Relaxed structures from a DFT study of these cases:
- an O vacancy with added N near the interface of amorphous HfO2 on amorphous In3GaZn2O8
- an O vacancy near the interface of amorphous HfO2 on amorphous In3GaZn2O8

They can include metastable forms and reference structures, such as a clean host or a free molecule. Learned potentials proposed many of the starting structures, and made any amorphous part.

A periodic cell (Ga10Hf40In30NO159Zn20, charge +2, net moment 1 μB), relaxed in r2SCAN:
260
Lattice="11 0 0 0 11 0 0 0 26.6804" pbc="T T T"
In 1.734 9.249 0.25
O 4.356 5.732 0.333
O 5.077 0.003 0.498
Ga 0.852 4.085 0.728
O 3.48 8.257 0.725
In 9.636 1.84 0.93
O 10.52 5.395 0.896
Zn 5.069 1.875 1.05
O 0.408 7.791 1.123
O 7.004 5.302 1.411
Zn 6.917 7.391 1.415
O 7.426 9.648 1.465
O 8.863 7.342 1.616
In 9.627 9.405 1.76
O 0.591 2.62 1.901
In 4.872 9.505 1.946
O 0.715 10.223 1.884
In 1.893 0.961 1.959
O 1.95 5.05 1.978
In 3.665 6.508 2.111
Zn 7.224 0.432 2.208
In 8.886 5.243 2.303
O 3.578 2.168 2.387
Zn 5.913 4.125 2.431
Ga 0.739 6.453 2.392
O 9.241 0.416 2.451
O 6.418 2.281 2.481
O 9.15 3.193 2.752
O 5.399 7.61 2.759
O 3.144 10.42 2.924
Zn 3.028 3.793 3.278
O 2.115 7.332 3.302
O 4.601 5.018 3.475
O 5.804 10.721 3.51
O 10.518 5.887 3.648
In 1.549 9.254 3.675
Zn 4.266 0.876 3.791
Zn 7.743 2.423 3.919
O 10.279 9.106 3.852
In 0.005 3.408 3.954
O 0.715 1.297 4.239
O 7.89 5.615 4.209
In 9.977 0.144 4.471
In 5.787 6.566 4.644
In 9.242 7.387 4.56
O 1.873 3.922 4.8
O 8.026 0.68 4.901
O 7.293 8.069 4.922
In 6.658 9.94 5.271
O 3.531 1.413 5.449
O 7.066 3.095 5.645
O 9.814 3.651 5.635
O 3.867 6.93 5.656
O 1.857 9.337 5.74
Ga 8.109 4.644 5.811
In 1.567 1.222 6.192
In 2.659 5.268 6.171
O 4.763 9.759 6.288
O 6.335 5.504 6.368
O 10.674 0.099 6.498
O 9.893 7.995 6.453
Ga 3.381 8.509 6.457
Ga 4.296 0.471 6.837
Zn 5.522 3.598 6.839
In 7.673 1.415 6.876
Zn 0.307 9.227 6.939
O 7.49 10.347 7.174
O 5.622 1.593 7.411
O 8.839 5.34 7.397
O 3.867 4.261 7.499
O 1.073 5.551 7.453
In 10.598 4.034 7.627
Ga 9.038 7.115 7.756
O 2.796 0.38 7.88
O 0.864 2.301 7.928
O 9.074 2.332 8.06
Zn 6.352 6.065 8.168
O 2.926 8.145 8.213
In 10.368 0.675 8.541
O 7.559 7.553 8.783
O 0.595 9.889 8.815
O 6.376 4.118 8.87
Zn 1.642 6.768 8.87
O 10.502 7.067 8.966
In 7.082 9.713 9.074
Zn 2.182 1.917 9.325
Zn 5.435 1.285 9.39
In 2.781 9.838 9.476
In 4.329 4.453 9.555
O 5.03 10.356 9.619
O 7.302 1.119 9.742
In 8.002 3.216 9.717
O 9.108 10.061 9.73
O 9.982 4.201 9.797
O 5.255 6.45 9.822
O 4.024 2.433 9.872
O 2.655 5.649 10.206
N 10.066 7.352 10.241
Ga 10.714 9.172 10.304
O 10.469 1.118 10.574
O 1.462 8.104 10.621
O 2.361 0.445 10.734
Ga 9.766 5.638 10.943
In 6.902 7.071 11.014
In 3.748 7.195 11.134
O 1.681 2.924 11.21
O 6.788 9.11 11.166
In 8.543 0.489 11.308
O 8.031 5.458 11.489
In 10.631 2.923 11.615
O 3.624 9.163 11.601
Ga 5.237 10.107 11.601
O 8.504 2.698 11.741
In 3.628 1.902 11.91
Zn 0.901 0.397 11.971
O 4.108 4.081 12.05
In 2.072 4.767 12.064
O 10.84 9.7 12.14
O 5.486 0.892 12.249
O 10.9 5.055 12.245
O 5.423 6.781 12.591
In 1.399 8.312 12.73
Zn 8.053 4.097 13.01
O 2.634 6.569 13.114
O 8.143 10.781 13.167
O 10.868 1.497 13.251
Ga 5.003 5.096 13.273
O 2.597 0.969 13.536
O 5.259 9.832 13.642
O 10.731 7.39 13.686
O 6.386 4.066 13.837
In 9.483 9.149 13.832
O 1.365 3.994 13.985
Zn 6.016 8.068 14.022
O 7.91 7.829 14.094
Hf 6.344 0.439 14.268
Zn 3.423 10.322 14.33
O 9.313 4.367 14.44
Hf 10.98 5.558 14.403
Hf 1.307 2.18 14.645
O 2.265 8.74 14.604
Zn 9.768 0.801 14.82
O 4.284 5.264 14.986
O 5.176 1.934 15.127
O 10.836 10.126 15.202
Hf 3.147 6.98 15.313
O 8.011 0.447 15.508
Zn 8.247 6.716 15.606
O 4.908 7.947 15.64
O 10.626 2.284 15.778
Hf 5.79 3.893 15.818
O 1.472 5.936 15.818
O 5.665 10.699 16.115
O 2.508 2.457 16.223
O 9.974 5.926 16.212
O 2.83 10.832 16.174
O 7.491 2.833 16.4
O 6.881 5.493 16.375
Hf 9.317 3.79 16.478
Hf 1.238 9.601 16.652
Hf 4.25 1.163 16.844
O 7.618 7.952 17.06
O 2.406 7.888 17.209
Hf 5.778 8.925 17.205
Hf 7.766 0.969 17.409
O 4.62 3.416 17.382
O 10.713 8.225 17.444
O 0.164 4.137 17.593
Hf 0.621 6.394 17.679
O 9.423 10.706 17.729
Hf 2.049 3.336 17.939
O 9.271 2.138 18.21
O 8.64 4.683 18.178
O 5.898 1.267 18.292
Hf 7.062 6.017 18.356
O 5.253 7.391 18.417
Hf 8.986 8.816 18.392
O 1.203 10.64 18.408
O 4.418 9.933 18.473
O 7.161 10.031 18.512
O 3.337 1.846 18.658
O 2.19 5.211 18.715
O 0.9 2.142 19.125
Hf 10.484 0.574 19.235
Hf 5.221 2.99 19.447
O 5.983 4.802 19.35
Hf 3.589 8.174 19.405
Hf 10.061 3.707 19.46
O 10.67 5.873 19.515
O 8.307 7.187 19.511
O 1.486 7.725 19.73
O 9.979 9.48 20.036
Hf 5.867 10.706 20.038
Hf 2.479 0.675 20.095
O 6.833 2.41 20.467
O 4.495 1.052 20.718
O 9.813 1.966 20.697
O 8.697 4.515 20.717
Hf 1.53 5.795 20.66
O 3.616 6.589 20.67
O 2.691 9.72 20.734
O 5.042 9.035 20.872
O 0.616 0.186 20.997
O 0.493 4 21.038
O 4.271 3.692 21.13
Hf 9.284 6.357 21.164
Hf 0.684 9.073 21.202
O 7.298 10.648 21.377
O 2.285 1.921 21.712
O 0.104 6.985 21.88
Hf 7.482 3.464 21.971
Hf 0.302 2.143 22.09
O 8.018 7.625 22.095
Hf 4.405 5.493 22.22
O 6.417 5.192 22.378
O 2.26 5.637 22.546
Hf 4.141 2.15 22.649
Hf 3.895 9.126 22.603
Hf 8.202 9.538 22.666
O 1.959 8.564 22.824
O 10.219 9.398 22.803
O 4.195 0.025 23.101
O 8.867 5.384 23.079
O 6.187 2.352 23.229
O 8.897 2.618 23.258
O 4.814 7.37 23.266
O 4.037 4.051 23.618
O 0.598 0.675 23.716
O 0.442 3.254 23.805
Hf 7.258 6.592 23.803
Hf 1.356 6.866 23.839
O 8.617 10.931 24.249
O 7.273 8.655 24.263
O 3.213 1.83 24.543
Hf 9.732 4.204 24.531
Hf 7.518 1.71 24.674
Hf 10.507 10.249 24.691
O 6.134 0.19 24.907
O 10.931 5.908 24.903
O 3.744 9.192 24.853
O 5.753 5.787 24.99
O 2.808 6.301 25.059
Hf 4.13 0.117 25.249
O 0.586 8.5 25.238
Hf 1.182 1.893 25.261
O 8.06 3.508 25.486
O 8.4 6.276 25.497
Hf 3.876 4.311 25.591
Hf 4.492 7.377 25.598
Hf 7.278 9.892 26.068
O 10.85 0.569 26.197
O 10.613 3.129 26.186
O 9.289 9.148 26.211
O 5.316 3.132 26.314
O 2.186 3.501 26.276
Zn 6.772 4.686 26.289
Hf 10.036 7.111 26.349
O 2.392 0.311 26.495
O 7.924 0.964 26.641
O 6.046 8.286 26.556

A periodic cell (Ga10Hf40In30NO159Zn20, charge +1), relaxed in r2SCAN:
260
Lattice="11 0 0 0 11 0 0 0 26.6804" pbc="T T T"
O 4.349 5.714 0.33
In 1.737 9.241 0.264
O 5.067 10.993 0.533
Ga 0.855 4.068 0.735
O 3.479 8.239 0.74
In 9.636 1.816 0.941
O 10.533 5.383 0.917
Zn 5.058 1.868 1.062
O 0.417 7.772 1.129
O 6.991 5.281 1.44
Zn 6.92 7.385 1.426
O 7.443 9.616 1.475
O 8.87 7.319 1.604
In 9.639 9.373 1.799
O 0.581 2.604 1.901
O 0.729 10.183 1.931
In 1.881 0.934 2.012
O 1.942 5.003 2.032
In 4.863 9.481 1.966
In 3.67 6.473 2.109
Zn 7.226 0.395 2.217
In 8.883 5.246 2.319
O 3.563 2.154 2.406
Ga 0.743 6.439 2.398
O 9.245 0.392 2.486
O 6.381 2.23 2.548
Zn 5.926 4.09 2.473
O 9.123 3.178 2.749
O 5.395 7.583 2.773
O 3.153 10.399 2.977
Zn 3.024 3.768 3.331
O 2.134 7.296 3.312
O 4.59 4.992 3.495
O 5.832 10.662 3.547
O 10.536 5.869 3.666
In 1.584 9.211 3.744
Zn 4.338 0.876 3.773
In 10.989 3.426 3.914
O 10.299 9.07 3.907
Zn 7.76 2.352 3.954
O 0.711 1.297 4.195
O 7.909 5.62 4.22
In 9.999 0.118 4.51
In 5.79 6.561 4.655
In 9.266 7.354 4.668
O 1.87 3.796 4.901
O 7.303 8.059 4.935
O 8.057 0.632 4.98
In 6.669 9.921 5.339
O 3.596 1.381 5.431
O 9.835 3.712 5.605
O 7.102 3.034 5.664
Ga 8.089 4.62 5.814
O 3.893 6.891 5.766
O 1.867 9.154 5.817
In 1.62 1.462 6.098
In 2.663 5.242 6.221
O 6.301 5.412 6.311
O 4.777 9.696 6.42
O 10.794 0.141 6.509
O 9.932 7.968 6.545
Ga 3.392 8.443 6.604
Zn 5.502 3.528 6.807
Ga 4.236 0.418 6.877
In 7.65 1.379 6.984
Zn 0.301 9.254 6.964
O 7.489 10.311 7.253
O 5.575 1.542 7.394
O 8.802 5.369 7.406
O 3.83 4.154 7.501
O 1.082 5.625 7.48
In 10.599 4.103 7.572
O 2.642 0.382 7.781
O 0.93 2.431 7.871
Ga 9.092 7.14 7.905
O 9.142 2.343 7.987
Zn 6.487 5.982 8.102
O 2.967 8.164 8.428
In 10.549 0.813 8.503
O 7.463 7.618 8.606
O 6.411 3.988 8.741
O 0.323 9.774 8.935
Zn 1.538 6.718 9.018
In 6.709 9.63 9.018
Zn 2.175 2.15 9.339
O 10.32 6.964 9.288
Zn 5.456 1.422 9.411
In 2.602 9.994 9.432
In 4.407 4.475 9.529
O 7.327 1.191 9.62
O 4.799 10.562 9.564
In 8.096 3.301 9.662
O 10.121 4.109 9.71
O 5.475 6.29 9.769
O 4.016 2.506 9.915
O 2.838 5.746 10.229
O 8.491 9.755 10.26
Ga 10.664 8.7 10.364
O 10.339 1.129 10.512
Ga 9.961 5.724 10.61
O 2.241 0.598 10.659
In 4.033 7.427 10.746
O 1.209 7.735 10.764
O 5.928 8.807 10.898
In 7.105 7.123 11.014
N 8.837 8.502 11.023
O 1.645 3.067 11.125
O 8.217 5.426 11.196
In 8.427 0.661 11.306
O 3.286 9.195 11.555
Ga 4.919 10.203 11.608
O 8.492 2.787 11.715
In 10.637 3 11.662
Zn 0.806 0.407 11.906
In 3.529 1.999 11.954
In 2.074 4.903 12.047
O 10.914 5.237 12.104
O 10.985 9.702 12.12
O 5.383 0.925 12.195
O 4.028 4.073 12.155
O 5.295 6.778 12.495
In 1.453 8.331 12.8
Zn 8.116 4.319 12.899
O 7.922 10.711 13.03
In 9.163 8.918 13.12
O 10.749 1.49 13.17
Ga 4.985 5.136 13.26
O 2.534 0.972 13.511
O 2.297 6.482 13.459
O 5.111 9.86 13.608
O 6.443 4.159 13.75
O 10.651 7.524 13.782
O 1.196 3.886 13.891
O 7.709 7.702 13.95
Zn 5.833 8.048 13.938
Hf 6.318 0.41 14.235
O 9.307 4.622 14.371
Hf 0.09 5.652 14.37
Zn 3.327 10.386 14.388
Hf 1.167 2.051 14.705
O 2.243 8.763 14.748
Zn 9.773 0.733 14.79
O 4.357 5.313 15.016
O 5.204 1.963 15.052
O 8.05 0.397 15.412
Hf 3.133 6.963 15.416
O 0.474 10.944 15.388
Zn 8.318 6.771 15.493
O 4.907 7.987 15.647
O 10.428 2.43 15.696
Hf 5.863 3.914 15.735
O 1.52 5.835 15.941
O 5.78 10.754 16.135
O 2.468 2.436 16.204
O 10.033 6.011 16.227
O 7.524 2.808 16.339
O 7.04 5.447 16.332
O 3.078 10.787 16.309
Hf 9.266 3.934 16.401
Hf 1.355 9.744 16.685
Hf 4.342 1.257 16.833
O 7.655 7.961 17.008
Hf 5.812 8.939 17.187
Hf 7.804 0.95 17.338
O 4.723 3.412 17.316
O 2.515 7.834 17.325
O 10.809 8.311 17.379
O 0.109 4.124 17.603
Hf 0.636 6.436 17.699
O 9.497 10.701 17.656
Hf 1.987 3.336 17.91
O 8.634 4.66 18.206
O 5.947 1.281 18.295
O 9.218 2.073 18.298
Hf 7.094 6.033 18.316
Hf 9.038 8.827 18.324
O 5.311 7.384 18.398
O 4.497 9.895 18.523
O 7.227 10.041 18.497
O 1.293 10.676 18.487
O 3.36 1.916 18.663
O 2.183 5.173 18.745
O 0.88 2.141 19.119
Hf 10.479 0.564 19.252
O 5.997 4.831 19.323
Hf 5.251 3.017 19.426
Hf 10.039 3.676 19.443
Hf 3.6 8.143 19.355
O 10.672 5.871 19.519
O 8.346 7.199 19.473
O 1.476 7.711 19.741
O 10.011 9.489 19.996
Hf 5.905 10.697 20.031
Hf 2.509 0.671 20.072
O 6.829 2.438 20.497
O 4.521 1.031 20.713
O 9.827 1.942 20.734
O 8.708 4.508 20.736
Hf 1.525 5.774 20.659
O 3.626 6.585 20.658
O 2.726 9.699 20.725
O 5.1 9.038 20.912
O 0.65 0.182 21.012
O 0.487 3.989 21.045
O 4.3 3.689 21.128
Hf 9.29 6.354 21.141
Hf 0.708 9.073 21.192
O 7.346 10.659 21.376
O 2.311 1.923 21.704
O 0.099 6.976 21.893
Hf 7.494 3.469 21.995
Hf 0.333 2.14 22.086
O 8.025 7.616 22.092
Hf 4.407 5.487 22.205
O 6.419 5.192 22.387
O 2.27 5.631 22.545
Hf 4.157 2.139 22.64
Hf 3.915 9.124 22.582
Hf 8.208 9.53 22.668
O 1.968 8.557 22.819
O 10.222 9.402 22.797
O 4.203 0.02 23.115
O 8.866 5.369 23.093
O 6.195 2.345 23.258
O 8.892 2.607 23.294
O 4.81 7.359 23.28
O 4.043 4.042 23.612
O 0.616 0.661 23.733
O 0.446 3.24 23.819
Hf 7.266 6.579 23.804
Hf 1.359 6.862 23.829
O 7.28 8.64 24.272
O 8.616 10.915 24.273
Hf 9.734 4.19 24.542
O 3.223 1.827 24.557
Hf 7.519 1.703 24.696
Hf 10.515 10.239 24.692
O 6.137 0.175 24.938
O 10.938 5.899 24.907
O 3.745 9.186 24.867
O 5.763 5.776 25.001
O 2.809 6.29 25.059
O 0.594 8.492 25.244
Hf 4.132 0.106 25.261
Hf 1.188 1.88 25.274
O 8.067 3.494 25.523
O 8.405 6.261 25.511
Hf 3.881 4.293 25.582
Hf 4.49 7.366 25.589
Hf 7.293 9.867 26.075
O 10.852 0.551 26.212
O 10.617 3.113 26.197
O 9.303 9.133 26.224
O 5.321 3.12 26.33
O 2.19 3.5 26.283
Zn 6.775 4.684 26.307
Hf 10.043 7.101 26.35
O 2.394 0.301 26.52
O 6.043 8.275 26.568
O 7.92 0.945 26.673

A periodic cell (Ga10Hf40In30NO159Zn20, charge +1), relaxed in r2SCAN:
260
Lattice="11 0 0 0 11 0 0 0 26.6804" pbc="T T T"
O 4.331 5.746 0.325
In 1.717 9.262 0.256
O 5.059 0.017 0.525
Ga 0.83 4.089 0.738
O 3.461 8.264 0.731
O 10.507 5.401 0.927
In 9.622 1.835 0.954
Zn 5.052 1.882 1.073
O 0.394 7.796 1.132
O 6.99 5.296 1.438
Zn 6.901 7.397 1.411
O 7.419 9.648 1.468
O 8.846 7.332 1.591
In 9.599 9.383 1.802
O 0.55 2.625 1.903
O 0.687 10.221 1.905
In 1.864 0.966 1.989
O 1.926 5.03 2.018
In 4.857 9.502 1.958
In 3.647 6.5 2.107
Zn 7.21 0.423 2.241
O 3.549 2.176 2.4
Zn 5.904 4.101 2.439
In 8.864 5.261 2.35
Ga 0.719 6.454 2.397
O 9.217 0.408 2.489
O 6.371 2.252 2.58
O 5.381 7.598 2.749
O 9.1 3.193 2.805
O 3.132 10.427 2.936
Zn 3.009 3.792 3.316
O 2.106 7.327 3.299
O 4.586 5.008 3.471
O 5.817 10.682 3.541
O 10.514 5.898 3.676
In 1.533 9.247 3.675
Zn 4.311 0.883 3.765
O 10.253 9.086 3.907
Zn 7.707 2.404 4.032
In 10.966 3.441 3.956
O 0.688 1.317 4.195
O 7.902 5.6 4.274
In 9.96 0.143 4.499
In 5.796 6.561 4.625
In 9.255 7.364 4.704
O 1.855 3.849 4.868
O 7.295 8.076 4.863
O 8.027 0.675 5.021
In 6.673 9.926 5.332
O 3.582 1.412 5.428
O 9.832 3.743 5.67
O 3.873 6.908 5.653
O 1.817 9.271 5.725
O 7.1 3.057 5.791
Ga 8.085 4.644 5.906
In 1.61 1.369 6.096
In 2.647 5.28 6.191
O 4.743 9.72 6.292
O 6.302 5.5 6.353
Ga 3.345 8.479 6.444
O 10.758 0.132 6.476
O 9.873 7.925 6.613
Ga 4.258 0.422 6.833
Zn 5.506 3.54 6.899
Zn 0.293 9.214 6.959
In 7.653 1.324 7.084
O 7.531 10.222 7.242
O 1.04 5.65 7.422
O 5.576 1.515 7.451
O 3.814 4.202 7.49
In 10.652 4.087 7.621
O 8.784 5.307 7.555
O 2.721 0.351 7.828
O 0.957 2.383 7.871
Ga 9.115 7.074 8.023
O 9.105 2.376 8.114
Zn 6.208 6.144 8.102
O 2.821 8.127 8.174
In 10.561 0.785 8.461
O 6.296 4.154 8.824
O 7.469 7.525 8.83
Zn 1.481 6.77 8.946
O 0.384 9.825 8.858
In 7.08 9.651 9.192
Zn 2.263 1.925 9.294
O 10.339 7.129 9.407
In 2.653 9.803 9.424
O 7.309 0.834 9.521
Zn 5.436 1.18 9.458
In 8.126 3.676 9.576
In 4.248 4.441 9.554
O 5.091 6.471 9.747
O 4.965 10.215 9.718
O 10.182 4.324 9.754
O 4.085 2.408 9.876
O 2.57 5.593 10.239
Ga 10.698 8.857 10.411
O 8.948 9.667 10.367
O 10.477 1.144 10.456
O 1.556 8.102 10.589
O 2.396 0.424 10.658
Ga 9.938 5.913 10.87
In 6.767 6.907 10.932
O 8.081 5.376 11.118
In 3.61 7.203 11.139
In 8.548 0.712 11.158
O 1.721 2.881 11.155
O 6.635 8.929 11.385
O 8.465 2.8 11.513
In 10.648 2.98 11.488
Ga 5.123 10.067 11.685
Zn 0.923 0.458 11.906
In 3.6 1.88 11.92
O 3.541 9.113 11.904
N 9.944 7.464 11.992
O 4.087 4.035 12.064
In 2.071 4.7 12.136
O 0.021 9.804 12.136
O 5.444 0.871 12.197
O 10.928 4.983 12.189
O 5.318 6.708 12.534
In 8.607 8.991 12.567
Zn 8.06 4.176 12.842
In 1.434 8.454 12.792
O 8.03 10.959 12.991
O 10.783 1.57 13.119
O 2.518 6.58 13.176
Ga 4.974 5.052 13.274
O 10.635 7.281 13.317
O 2.55 0.925 13.506
O 6.421 4.071 13.77
O 5.258 9.895 13.755
O 1.303 3.876 14.013
O 7.71 7.847 14.044
Zn 5.833 8.016 13.986
Hf 6.357 0.495 14.264
O 9.236 4.5 14.329
Hf 0.005 5.471 14.297
Zn 3.387 10.341 14.349
Zn 9.747 0.687 14.606
Hf 1.153 1.966 14.726
O 2.178 8.748 14.74
O 4.31 5.291 14.995
O 5.146 1.964 15.077
O 8.081 0.4 15.411
Hf 3.12 6.989 15.37
O 0.467 10.95 15.377
Zn 8.307 6.827 15.5
O 10.411 2.414 15.665
O 4.872 7.994 15.67
Hf 5.822 3.914 15.773
O 1.449 5.935 15.785
O 9.984 5.982 16.131
O 2.446 2.364 16.234
O 5.853 10.828 16.218
O 7.471 2.796 16.345
O 6.989 5.47 16.316
O 3.108 10.728 16.279
Hf 9.231 3.882 16.393
Hf 1.35 9.751 16.683
Hf 4.325 1.227 16.867
O 7.635 7.966 17.035
Hf 5.806 8.967 17.196
Hf 7.785 0.923 17.328
O 4.659 3.417 17.331
O 2.485 7.814 17.287
O 10.785 8.297 17.353
O 0.122 4.151 17.548
Hf 0.622 6.419 17.624
O 9.484 10.708 17.669
Hf 2.003 3.334 17.903
O 8.634 4.69 18.174
O 5.941 1.302 18.337
O 9.218 2.108 18.251
Hf 7.086 6.054 18.302
Hf 9.036 8.833 18.335
O 5.304 7.42 18.411
O 4.482 9.931 18.52
O 7.221 10.044 18.521
O 1.289 10.698 18.477
O 3.352 1.914 18.686
O 2.167 5.206 18.69
O 0.868 2.172 19.106
Hf 10.475 0.592 19.237
O 5.984 4.841 19.288
Hf 5.242 3.032 19.442
Hf 10.039 3.705 19.415
Hf 3.603 8.171 19.375
O 10.671 5.902 19.482
O 8.334 7.21 19.477
O 1.49 7.753 19.751
O 10.008 9.502 19.997
Hf 5.896 10.725 20.041
Hf 2.498 0.694 20.098
O 6.819 2.474 20.517
Hf 1.519 5.807 20.625
O 3.624 6.586 20.637
O 4.511 1.053 20.736
O 9.816 1.973 20.705
O 8.701 4.527 20.709
O 2.716 9.734 20.743
O 5.077 9.055 20.909
O 0.629 0.212 21.006
O 0.476 4.02 21.023
O 4.282 3.714 21.131
Hf 9.286 6.369 21.127
Hf 0.699 9.096 21.196
O 7.329 10.681 21.389
O 2.292 1.952 21.717
O 0.091 6.998 21.875
Hf 7.498 3.507 22.003
Hf 0.307 2.173 22.081
O 8.027 7.631 22.09
Hf 4.388 5.512 22.209
O 6.404 5.221 22.378
O 2.252 5.656 22.522
Hf 4.149 2.169 22.648
Hf 3.9 9.153 22.594
Hf 8.202 9.544 22.668
O 1.957 8.577 22.825
O 10.216 9.42 22.799
O 4.187 0.051 23.122
O 8.848 5.371 23.075
O 6.19 2.379 23.26
O 8.903 2.619 23.283
O 4.793 7.383 23.274
O 4.029 4.07 23.617
O 0.597 0.69 23.727
O 0.439 3.272 23.814
Hf 7.253 6.599 23.797
Hf 1.343 6.876 23.819
O 7.265 8.659 24.265
O 8.606 10.928 24.27
Hf 9.722 4.216 24.541
O 3.216 1.86 24.566
Hf 7.519 1.72 24.684
Hf 10.505 10.261 24.693
O 6.127 0.204 24.932
O 10.925 5.92 24.908
O 3.735 9.212 24.864
O 5.752 5.803 24.998
O 2.796 6.308 25.046
O 0.578 8.512 25.242
Hf 4.12 0.134 25.264
Hf 1.17 1.907 25.267
O 8.043 3.521 25.496
O 8.397 6.274 25.494
Hf 3.86 4.316 25.589
Hf 4.475 7.388 25.587
Hf 7.278 9.895 26.072
O 10.838 0.579 26.206
O 10.593 3.135 26.195
O 9.285 9.152 26.221
O 2.167 3.523 26.285
Zn 6.764 4.707 26.301
O 5.299 3.161 26.363
Hf 10.024 7.121 26.353
O 2.377 0.323 26.511
O 6.03 8.3 26.557
O 7.912 0.978 26.665
